Relaxed point defects in PbZrO3 (Pbam)

Each is one defect in a periodic cell, named by the atoms that it adds and removes. Nearby atoms may have rearranged, and its site needn't be the most stable one. Unless it was free, the lattice is the bulk crystal's, which may come from another functional.

One interstitial Ag atom (AgO48Pb16Zr16), relaxed in r2SCAN with the lattice free:
81
Lattice="5.9636 0.0104 8.3362 5.9636 0.0104 -8.3362 -17.8703 11.8571 0" pbc="T T T"
O -2.965 5.9 -6.563
Zr -10.331 10.444 -6.27
Zr 4.477 1.499 -6.229
O 0.233 2.863 -6.25
O -11.945 11.809 -5.956
Pb 1.252 1.496 -4.432
Pb -1.768 4.153 -4.271
O 4.671 1.776 -4.151
O 1.765 4.54 -4.168
O -7.727 7.394 -4.185
O -10.555 10.095 -4.199
Pb -4.165 7.724 -4.126
Pb -7.109 10.354 -4.013
O 5.99 0.055 -2.369
O -8.924 11.869 -2.393
Zr -10.433 10.397 -2.161
O -14.888 11.859 -2.203
Zr 4.387 1.427 -2.085
O 0.216 2.846 -2.065
O -2.738 3.125 -2.101
O 3.213 3.134 -2.146
Zr -4.495 4.536 -2.14
Zr 1.43 4.492 -2.128
O -5.953 5.93 -2.086
Zr -7.411 7.325 -2.14
Zr -1.409 7.39 -2.128
O -9.168 8.735 -2.101
O -3.192 8.747 -2.146
O -6.178 9.002 -2.107
O 0.011 5.941 -1.962
O -2.958 5.944 -1.754
Pb -1.835 4.373 -0.143
Pb -10.07 7.487 -0.143
O 4.639 1.529 -0.011
O -1.182 1.622 -0.009
Pb 1.193 1.823 -0.023
Pb 6.995 1.996 -0.01
O -4.3 4.241 -0.01
O 1.668 4.168 -0.004
Pb 4.064 4.441 0.008
Pb -4.043 7.44 0.008
O -7.606 7.619 -0.01
O -1.647 7.714 -0.004
Pb -6.973 9.885 -0.01
Pb -13.099 10.038 -0.023
O -10.724 10.239 -0.009
O -4.618 10.352 -0.011
Ag -8.924 11.869 0.02
O -2.977 5.971 1.774
O -5.953 5.93 2.044
O 0.011 5.941 2.031
Zr 4.389 1.427 2.066
O 0.232 2.818 2.075
O 3.227 3.133 2.104
Zr -4.475 4.549 2.106
Zr 1.424 4.506 2.094
Zr -7.431 7.312 2.106
Zr -1.403 7.376 2.094
O -3.205 8.749 2.104
O -12.138 9.043 2.075
O -6.175 9.008 2.087
Zr -10.419 10.372 2.108
O -2.791 3.075 2.179
O -9.115 8.786 2.179
O -14.888 11.859 2.165
O 6.003 0.062 2.38
O -8.924 11.869 2.514
Pb -7.194 10.375 3.904
O 4.613 1.776 4.138
Pb -4.175 7.718 4.065
Pb -1.777 4.148 4.21
O 1.785 4.477 4.152
O -7.708 7.331 4.168
O -10.613 10.095 4.186
Pb 1.167 1.517 4.323
O -11.932 11.816 5.967
Zr 4.49 1.474 6.175
O 0.235 2.869 6.229
O -6.158 9.025 6.271
Zr -10.329 10.444 6.251
O -2.984 5.927 6.582
